Relaxed structures from a DFT study of Cu at the Σ3 (112)[1-10] symmetric tilt grain boundary in bcc Mo

They can include metastable forms and reference structures, such as a clean host or a free molecule. Learned potentials proposed many of the starting structures, and made any amorphous part.

A periodic cell (1 Cu and 119 Mo atoms), relaxed in r2SCAN with the first 18 atoms held:
120
Lattice="8.9117 0 0 4.4559 8.186 0 0 0 25.8702" pbc="T T T"
Mo 2.228 0.467 0
Mo 6.684 0.467 0
Mo 2.228 3.196 0
Mo 6.684 3.196 0
Mo 6.684 5.924 0
Mo 11.14 5.924 0
Mo 4.456 2.271 1.358
Mo 8.912 2.271 1.358
Mo 4.456 5 1.358
Mo 8.912 5 1.358
Mo 4.456 7.728 1.358
Mo 8.912 7.728 1.358
Mo 4.456 2.271 24.513
Mo 8.912 2.271 24.513
Mo 4.456 5 24.513
Mo 8.912 5 24.513
Mo 4.456 7.728 24.513
Mo 8.912 7.728 24.513
Mo 2.226 1.377 2.616
Mo 6.683 1.377 2.616
Mo 6.683 4.106 2.615
Mo 11.138 4.106 2.615
Mo 6.684 6.835 2.614
Mo 11.137 6.834 2.614
Mo 4.453 0.457 3.903
Mo 8.908 0.456 3.906
Mo 4.453 3.184 3.904
Mo 8.909 3.188 3.902
Mo 4.453 5.914 3.901
Mo 8.909 5.912 3.907
Mo 2.221 2.286 5.187
Mo 6.681 2.287 5.187
Mo 6.678 5.015 5.187
Mo 11.137 5.016 5.185
Mo 6.68 7.742 5.187
Mo 11.134 7.742 5.187
Mo 4.451 1.382 6.482
Mo 8.908 1.386 6.47
Mo 4.451 4.114 6.479
Mo 8.907 4.101 6.494
Mo 4.452 6.84 6.474
Mo 8.908 6.837 6.475
Mo 2.228 0.482 7.767
Mo 6.676 0.483 7.768
Mo 2.216 3.213 7.769
Mo 6.687 3.212 7.769
Mo 6.684 5.937 7.766
Mo 11.131 5.936 7.767
Mo 4.45 2.316 9.04
Mo 4.449 7.749 9.018
Mo 8.906 2.27 9.098
Mo 4.45 5.03 9.053
Mo 8.905 5.051 9.065
Mo 8.906 7.759 9.05
Mo 2.232 1.393 10.332
Mo 6.665 1.393 10.333
Mo 6.677 4.119 10.332
Mo 11.133 4.118 10.332
Mo 6.635 6.864 10.352
Mo 11.174 6.862 10.352
Cu 8.903 0.505 11.539
Mo 4.448 0.488 11.559
Mo 4.447 3.225 11.591
Mo 8.904 3.235 11.59
Mo 4.448 5.948 11.594
Mo 8.903 5.963 11.592
Mo 6.698 2.248 12.902
Mo 2.194 2.25 12.903
Mo 6.675 4.987 12.947
Mo 11.128 4.987 12.947
Mo 6.664 7.698 12.948
Mo 11.14 7.699 12.947
Mo 8.902 0.432 14.208
Mo 4.447 0.429 14.27
Mo 4.447 3.145 14.283
Mo 8.903 3.178 14.295
Mo 4.446 5.882 14.299
Mo 8.902 5.899 14.292
Mo 2.208 1.34 15.539
Mo 6.687 1.339 15.538
Mo 2.219 4.066 15.545
Mo 6.676 4.065 15.545
Mo 6.672 6.802 15.532
Mo 11.135 6.802 15.533
Mo 4.449 2.257 16.817
Mo 8.905 2.255 16.81
Mo 4.45 4.988 16.828
Mo 8.905 4.998 16.831
Mo 4.449 7.716 16.815
Mo 8.905 7.726 16.821
Mo 2.222 0.444 18.103
Mo 6.679 0.444 18.103
Mo 2.221 3.173 18.108
Mo 6.68 3.172 18.108
Mo 6.678 5.902 18.105
Mo 11.135 5.901 18.106
Mo 8.907 1.35 19.395
Mo 4.451 1.354 19.395
Mo 4.451 4.079 19.395
Mo 8.907 4.079 19.394
Mo 4.452 6.813 19.397
Mo 8.907 6.813 19.399
Mo 2.223 2.262 20.688
Mo 6.68 2.262 20.689
Mo 6.68 4.992 20.689
Mo 11.135 4.992 20.69
Mo 6.679 7.719 20.689
Mo 11.136 7.719 20.689
Mo 4.452 0.441 21.971
Mo 8.909 0.442 21.969
Mo 4.453 3.17 21.97
Mo 8.909 3.169 21.97
Mo 4.453 5.897 21.968
Mo 8.908 5.896 21.969
Mo 2.227 1.368 23.256
Mo 6.683 1.367 23.256
Mo 6.682 4.096 23.257
Mo 11.139 4.096 23.258
Mo 6.682 6.825 23.257
Mo 11.139 6.826 23.257

A periodic cell (1 Cu and 119 Mo atoms), relaxed in r2SCAN with the first 18 atoms held:
120
Lattice="8.9117 0 0 4.4559 8.186 0 0 0 25.8702" pbc="T T T"
Mo 2.228 0.467 0
Mo 6.684 0.467 0
Mo 2.228 3.196 0
Mo 6.684 3.196 0
Mo 6.684 5.924 0
Mo 11.14 5.924 0
Mo 4.456 2.271 1.358
Mo 8.912 2.271 1.358
Mo 4.456 5 1.358
Mo 8.912 5 1.358
Mo 4.456 7.728 1.358
Mo 8.912 7.728 1.358
Mo 4.456 2.271 24.513
Mo 8.912 2.271 24.513
Mo 4.456 5 24.513
Mo 8.912 5 24.513
Mo 4.456 7.728 24.513
Mo 8.912 7.728 24.513
Mo 2.227 1.373 2.615
Mo 6.683 1.373 2.614
Mo 6.683 4.102 2.614
Mo 11.139 4.102 2.614
Mo 6.683 6.831 2.615
Mo 11.138 6.83 2.614
Mo 4.454 0.45 3.899
Mo 8.908 0.449 3.899
Mo 4.453 3.178 3.903
Mo 8.91 3.178 3.902
Mo 4.452 5.907 3.902
Mo 8.909 5.907 3.901
Mo 2.223 2.271 5.184
Mo 6.68 2.274 5.185
Mo 6.68 5.001 5.184
Mo 11.136 5.005 5.185
Mo 6.68 7.73 5.184
Mo 11.135 7.732 5.187
Mo 4.452 1.371 6.478
Mo 8.907 1.371 6.477
Mo 4.451 4.099 6.474
Mo 8.908 4.1 6.473
Mo 4.455 6.828 6.474
Mo 8.905 6.827 6.475
Mo 2.224 0.46 7.758
Mo 6.68 0.461 7.764
Mo 2.224 3.196 7.766
Mo 6.679 3.19 7.771
Mo 6.68 5.919 7.77
Mo 11.136 5.918 7.78
Mo 4.451 2.286 9.043
Mo 8.906 2.286 9.042
Mo 4.445 5.017 9.047
Mo 8.911 5.016 9.047
Mo 4.451 7.747 9.05
Mo 8.905 7.748 9.05
Mo 2.219 1.367 10.322
Mo 6.676 1.364 10.338
Mo 2.22 4.072 10.348
Mo 6.677 4.087 10.329
Mo 6.676 6.814 10.333
Mo 11.132 6.833 10.348
Mo 4.417 0.484 11.604
Mo 8.933 0.484 11.603
Mo 4.436 3.196 11.595
Mo 8.912 3.198 11.597
Mo 4.443 5.919 11.576
Mo 8.907 5.92 11.575
Cu 2.219 2.152 12.938
Mo 6.673 2.247 12.94
Mo 6.673 4.986 12.938
Mo 11.128 4.956 12.938
Mo 6.672 7.633 12.939
Mo 11.131 7.725 12.938
Mo 4.416 0.467 14.269
Mo 8.932 0.467 14.27
Mo 4.438 3.179 14.277
Mo 8.911 3.177 14.276
Mo 4.441 5.902 14.294
Mo 8.906 5.903 14.294
Mo 6.675 1.352 15.537
Mo 2.219 4.058 15.522
Mo 6.676 4.076 15.545
Mo 6.676 6.801 15.541
Mo 11.131 6.822 15.525
Mo 2.219 1.354 15.553
Mo 4.45 2.275 16.83
Mo 8.904 2.274 16.83
Mo 4.443 5.005 16.825
Mo 8.912 5.004 16.825
Mo 4.451 7.735 16.823
Mo 8.905 7.735 16.823
Mo 6.678 0.45 18.108
Mo 2.223 0.45 18.114
Mo 2.223 3.185 18.106
Mo 6.679 3.181 18.101
Mo 6.679 5.908 18.103
Mo 11.134 5.907 18.091
Mo 4.452 1.363 19.394
Mo 8.907 1.363 19.394
Mo 4.45 4.091 19.398
Mo 8.908 4.091 19.398
Mo 4.455 6.82 19.398
Mo 8.904 6.819 19.397
Mo 2.223 2.266 20.688
Mo 6.68 2.269 20.688
Mo 6.68 4.996 20.688
Mo 11.136 5 20.688
Mo 6.68 7.725 20.688
Mo 11.135 7.727 20.685
Mo 4.454 0.445 21.972
Mo 8.908 0.444 21.972
Mo 4.453 3.174 21.968
Mo 8.909 3.174 21.969
Mo 4.452 5.903 21.97
Mo 8.909 5.902 21.97
Mo 2.227 1.37 23.257
Mo 6.683 1.369 23.257
Mo 6.683 4.098 23.258
Mo 11.139 4.098 23.257
Mo 6.683 6.828 23.256
Mo 11.138 6.827 23.257

A periodic cell (1 Cu and 119 Mo atoms), relaxed in r2SCAN with the first 18 atoms held:
120
Lattice="8.9117 0 0 4.4559 8.186 0 0 0 25.8702" pbc="T T T"
Mo 2.228 0.467 0
Mo 6.684 0.467 0
Mo 2.228 3.196 0
Mo 6.684 3.196 0
Mo 6.684 5.924 0
Mo 11.14 5.924 0
Mo 4.456 2.271 1.358
Mo 8.912 2.271 1.358
Mo 4.456 5 1.358
Mo 8.912 5 1.358
Mo 4.456 7.728 1.358
Mo 8.912 7.728 1.358
Mo 4.456 2.271 24.513
Mo 8.912 2.271 24.513
Mo 4.456 5 24.513
Mo 8.912 5 24.513
Mo 4.456 7.728 24.513
Mo 8.912 7.728 24.513
Mo 2.227 1.37 2.617
Mo 6.683 1.373 2.615
Mo 6.683 4.1 2.615
Mo 11.139 4.102 2.616
Mo 6.683 6.829 2.615
Mo 11.139 6.828 2.62
Mo 4.454 0.448 3.904
Mo 8.91 0.448 3.904
Mo 4.452 3.178 3.901
Mo 8.911 3.178 3.901
Mo 4.457 5.908 3.901
Mo 8.908 5.907 3.901
Mo 2.224 2.271 5.178
Mo 6.68 2.269 5.187
Mo 6.681 5 5.188
Mo 11.136 4.991 5.195
Mo 6.681 7.727 5.183
Mo 11.136 7.726 5.182
Mo 4.456 1.365 6.471
Mo 8.906 1.365 6.472
Mo 4.446 4.097 6.471
Mo 8.915 4.097 6.471
Mo 4.45 6.82 6.473
Mo 8.912 6.82 6.473
Mo 2.224 0.451 7.742
Mo 6.681 0.448 7.763
Mo 2.225 3.16 7.797
Mo 6.68 3.189 7.758
Mo 6.681 5.908 7.768
Mo 11.136 5.936 7.775
Mo 4.473 2.283 9.028
Mo 8.887 2.283 9.028
Mo 4.449 5.007 9.039
Mo 8.91 5.007 9.039
Mo 4.49 7.76 9.066
Mo 8.868 7.761 9.065
Mo 6.678 1.343 10.322
Cu 2.223 1.377 10.319
Mo 6.678 4.069 10.331
Mo 11.133 4.101 10.313
Mo 6.678 6.789 10.327
Mo 11.133 6.814 10.331
Mo 4.411 3.142 11.545
Mo 8.942 3.139 11.546
Mo 4.452 0.433 11.592
Mo 8.9 0.433 11.59
Mo 4.447 5.901 11.578
Mo 8.905 5.902 11.577
Mo 2.219 2.271 12.932
Mo 6.675 2.256 12.924
Mo 6.674 4.967 12.923
Mo 11.13 4.993 12.929
Mo 6.674 7.72 12.905
Mo 11.131 7.708 12.938
Mo 4.45 0.46 14.286
Mo 8.902 0.462 14.285
Mo 4.442 3.188 14.277
Mo 8.908 3.191 14.276
Mo 4.448 5.916 14.289
Mo 8.902 5.917 14.289
Mo 2.221 1.355 15.531
Mo 6.677 1.361 15.533
Mo 6.677 4.082 15.538
Mo 11.133 4.087 15.542
Mo 6.677 6.819 15.536
Mo 11.133 6.816 15.545
Mo 4.449 2.284 16.823
Mo 8.908 2.285 16.824
Mo 4.453 5.013 16.823
Mo 8.904 5.012 16.823
Mo 4.451 7.743 16.825
Mo 8.906 7.743 16.825
Mo 2.224 0.46 18.105
Mo 6.68 0.46 18.106
Mo 2.224 3.187 18.103
Mo 6.68 3.188 18.106
Mo 6.679 5.916 18.106
Mo 11.135 5.916 18.109
Mo 4.451 1.366 19.399
Mo 8.909 1.366 19.399
Mo 4.453 4.094 19.398
Mo 8.907 4.095 19.398
Mo 4.453 6.823 19.398
Mo 8.908 6.822 19.397
Mo 2.225 2.272 20.689
Mo 6.68 2.272 20.689
Mo 6.681 5.002 20.689
Mo 11.137 5.001 20.689
Mo 6.68 7.73 20.689
Mo 11.136 7.73 20.69
Mo 4.453 0.447 21.97
Mo 8.91 0.448 21.97
Mo 4.454 3.177 21.97
Mo 8.909 3.177 21.971
Mo 4.454 5.905 21.97
Mo 8.91 5.905 21.971
Mo 2.227 1.372 23.257
Mo 6.683 1.371 23.257
Mo 6.683 4.099 23.257
Mo 11.139 4.1 23.258
Mo 6.683 6.828 23.258
Mo 11.139 6.829 23.258

A slab (1 Cu and 119 Mo atoms), relaxed in r2SCAN with the first 18 atoms held:
120
Lattice="8.9117 0 0 4.4559 8.186 0 0 0 37.14" pbc="T T F"
Mo 4.454 2.361 16.59
Mo 8.91 2.361 16.59
Mo 4.454 5.09 16.59
Mo 8.91 5.09 16.59
Mo 4.454 7.818 16.59
Mo 8.91 7.818 16.59
Mo 2.226 0.507 17.919
Mo 6.682 0.507 17.919
Mo 2.226 3.236 17.919
Mo 6.682 3.236 17.919
Mo 6.682 5.965 17.919
Mo 11.138 5.965 17.919
Mo 4.454 2.205 19.281
Mo 8.91 2.205 19.281
Mo 4.454 4.934 19.281
Mo 8.91 4.934 19.281
Mo 4.454 7.663 19.281
Mo 8.91 7.663 19.281
Mo 4.453 0.485 6.511
Mo 4.45 3.204 6.522
Mo 8.908 3.238 6.522
Mo 4.453 5.862 6.515
Mo 8.907 6.007 6.537
Cu 8.906 0.451 6.586
Mo 2.261 1.441 7.592
Mo 6.642 1.442 7.592
Mo 6.707 4.146 7.591
Mo 11.109 4.147 7.591
Mo 6.622 6.895 7.589
Mo 11.194 6.894 7.59
Mo 8.91 2.36 8.844
Mo 4.453 2.392 8.894
Mo 4.455 5.097 8.87
Mo 8.909 5.15 8.872
Mo 8.909 7.848 8.88
Mo 4.453 7.824 8.954
Mo 2.222 0.55 10.156
Mo 6.687 0.551 10.155
Mo 2.214 3.277 10.16
Mo 6.693 3.277 10.16
Mo 6.691 5.999 10.163
Mo 11.129 5.998 10.162
Mo 4.454 1.444 11.481
Mo 8.91 1.457 11.495
Mo 4.454 4.177 11.482
Mo 8.91 4.168 11.472
Mo 4.455 6.906 11.474
Mo 8.91 6.908 11.489
Mo 6.681 7.8 12.75
Mo 11.138 7.8 12.749
Mo 2.222 2.343 12.754
Mo 6.685 2.344 12.754
Mo 6.678 5.076 12.753
Mo 11.142 5.075 12.753
Mo 4.454 0.537 14.036
Mo 8.909 0.53 14.031
Mo 4.454 3.264 14.035
Mo 8.91 3.268 14.036
Mo 4.455 5.992 14.041
Mo 8.91 5.993 14.03
Mo 2.227 1.452 15.311
Mo 6.683 1.452 15.311
Mo 6.682 4.18 15.313
Mo 11.137 4.179 15.312
Mo 6.684 6.909 15.316
Mo 11.136 6.908 15.316
Mo 2.226 1.326 20.534
Mo 6.683 1.326 20.534
Mo 2.227 4.054 20.534
Mo 6.683 4.054 20.534
Mo 6.683 6.783 20.534
Mo 11.138 6.783 20.534
Mo 4.455 0.399 21.832
Mo 8.911 0.398 21.833
Mo 4.455 3.127 21.832
Mo 8.911 3.127 21.832
Mo 4.455 5.855 21.832
Mo 8.911 5.856 21.833
Mo 2.228 2.228 23.103
Mo 6.684 2.228 23.103
Mo 6.684 4.956 23.103
Mo 11.139 4.956 23.103
Mo 6.684 7.685 23.104
Mo 11.14 7.685 23.104
Mo 4.456 1.304 24.397
Mo 8.912 1.304 24.397
Mo 4.456 4.033 24.397
Mo 8.912 4.033 24.398
Mo 4.456 6.762 24.398
Mo 8.912 6.762 24.397
Mo 2.228 0.41 25.661
Mo 6.684 0.41 25.661
Mo 2.228 3.138 25.661
Mo 6.684 3.138 25.661
Mo 6.684 5.867 25.661
Mo 11.14 5.867 25.661
Mo 4.456 2.237 26.988
Mo 8.912 2.237 26.988
Mo 4.456 4.965 26.988
Mo 8.912 4.965 26.988
Mo 4.456 7.694 26.988
Mo 8.912 7.694 26.988
Mo 2.229 1.354 28.266
Mo 6.684 1.354 28.266
Mo 2.229 4.082 28.266
Mo 6.684 4.082 28.266
Mo 6.685 6.811 28.266
Mo 11.14 6.811 28.266
Mo 4.456 0.37 29.558
Mo 8.912 0.37 29.558
Mo 4.456 3.098 29.558
Mo 8.912 3.098 29.558
Mo 4.456 5.827 29.558
Mo 8.912 5.827 29.558
Mo 2.229 2.175 30.636
Mo 6.685 2.175 30.636
Mo 6.685 4.903 30.636
Mo 11.141 4.903 30.636
Mo 6.685 7.632 30.636
Mo 11.14 7.632 30.636

A slab (1 Cu and 120 Mo atoms), relaxed in r2SCAN with the first 18 atoms held:
121
Lattice="8.9117 0 0 4.4559 8.186 0 0 0 37.14" pbc="T T F"
Mo 4.454 2.361 16.59
Mo 8.91 2.361 16.59
Mo 4.454 5.09 16.59
Mo 8.91 5.09 16.59
Mo 4.454 7.818 16.59
Mo 8.91 7.818 16.59
Mo 2.226 0.507 17.919
Mo 6.682 0.507 17.919
Mo 2.226 3.236 17.919
Mo 6.682 3.236 17.919
Mo 6.682 5.965 17.919
Mo 11.138 5.965 17.919
Mo 4.454 2.205 19.281
Mo 8.91 2.205 19.281
Mo 4.454 4.934 19.281
Mo 8.91 4.934 19.281
Mo 4.454 7.663 19.281
Mo 8.91 7.663 19.281
Cu 2.227 2.355 5.358
Mo 4.415 0.51 6.489
Mo 8.945 0.508 6.491
Mo 4.472 3.222 6.495
Mo 8.887 3.22 6.494
Mo 4.466 5.943 6.507
Mo 8.894 5.944 6.508
Mo 11.135 4.144 7.546
Mo 2.224 1.374 7.634
Mo 6.679 1.4 7.57
Mo 6.681 4.143 7.594
Mo 6.68 6.854 7.602
Mo 11.135 6.877 7.582
Mo 4.453 2.391 8.879
Mo 8.909 2.391 8.879
Mo 4.452 5.12 8.877
Mo 8.912 5.12 8.878
Mo 4.442 7.844 8.884
Mo 8.92 7.844 8.884
Mo 2.226 0.532 10.181
Mo 6.682 0.543 10.152
Mo 2.226 3.278 10.161
Mo 6.682 3.269 10.159
Mo 6.682 6.001 10.166
Mo 11.137 5.994 10.151
Mo 4.453 1.45 11.486
Mo 8.91 1.45 11.486
Mo 4.454 4.178 11.485
Mo 8.91 4.178 11.485
Mo 4.45 6.905 11.484
Mo 8.914 6.905 11.484
Mo 11.137 7.8 12.749
Mo 2.226 2.343 12.754
Mo 6.681 2.34 12.753
Mo 6.681 5.067 12.753
Mo 11.137 5.07 12.752
Mo 6.681 7.798 12.754
Mo 4.454 0.534 14.035
Mo 8.91 0.535 14.034
Mo 4.453 3.264 14.035
Mo 8.91 3.264 14.035
Mo 4.453 5.993 14.037
Mo 8.91 5.992 14.037
Mo 2.226 1.45 15.313
Mo 6.682 1.451 15.312
Mo 6.682 4.179 15.312
Mo 11.138 4.179 15.312
Mo 6.682 6.907 15.313
Mo 11.138 6.908 15.312
Mo 2.227 1.327 20.534
Mo 6.683 1.327 20.534
Mo 2.227 4.056 20.534
Mo 6.683 4.056 20.534
Mo 6.683 6.785 20.534
Mo 11.139 6.785 20.534
Mo 4.456 0.401 21.832
Mo 8.912 0.401 21.832
Mo 4.456 3.13 21.832
Mo 8.912 3.13 21.832
Mo 4.456 5.859 21.832
Mo 8.912 5.859 21.832
Mo 2.229 2.231 23.104
Mo 6.685 2.231 23.103
Mo 6.685 4.96 23.103
Mo 11.14 4.96 23.103
Mo 6.685 7.689 23.104
Mo 11.14 7.689 23.103
Mo 4.457 1.309 24.397
Mo 8.913 1.309 24.397
Mo 4.457 4.038 24.397
Mo 8.913 4.038 24.397
Mo 4.457 6.766 24.397
Mo 8.913 6.766 24.397
Mo 2.23 0.415 25.661
Mo 6.685 0.415 25.661
Mo 2.23 3.144 25.661
Mo 6.685 3.144 25.661
Mo 6.685 5.872 25.661
Mo 11.141 5.872 25.661
Mo 4.457 2.243 26.988
Mo 8.913 2.243 26.988
Mo 4.457 4.971 26.988
Mo 8.913 4.972 26.988
Mo 4.457 7.7 26.988
Mo 8.913 7.7 26.988
Mo 2.23 1.36 28.266
Mo 6.686 1.361 28.266
Mo 2.23 4.089 28.266
Mo 6.686 4.089 28.266
Mo 6.686 6.818 28.266
Mo 11.142 6.818 28.266
Mo 4.457 0.377 29.558
Mo 8.913 0.377 29.558
Mo 4.457 3.105 29.558
Mo 8.913 3.105 29.558
Mo 4.457 5.834 29.558
Mo 8.913 5.834 29.558
Mo 2.23 2.182 30.635
Mo 6.686 2.182 30.635
Mo 6.686 4.911 30.635
Mo 11.142 4.911 30.635
Mo 6.686 7.639 30.635
Mo 11.142 7.639 30.635
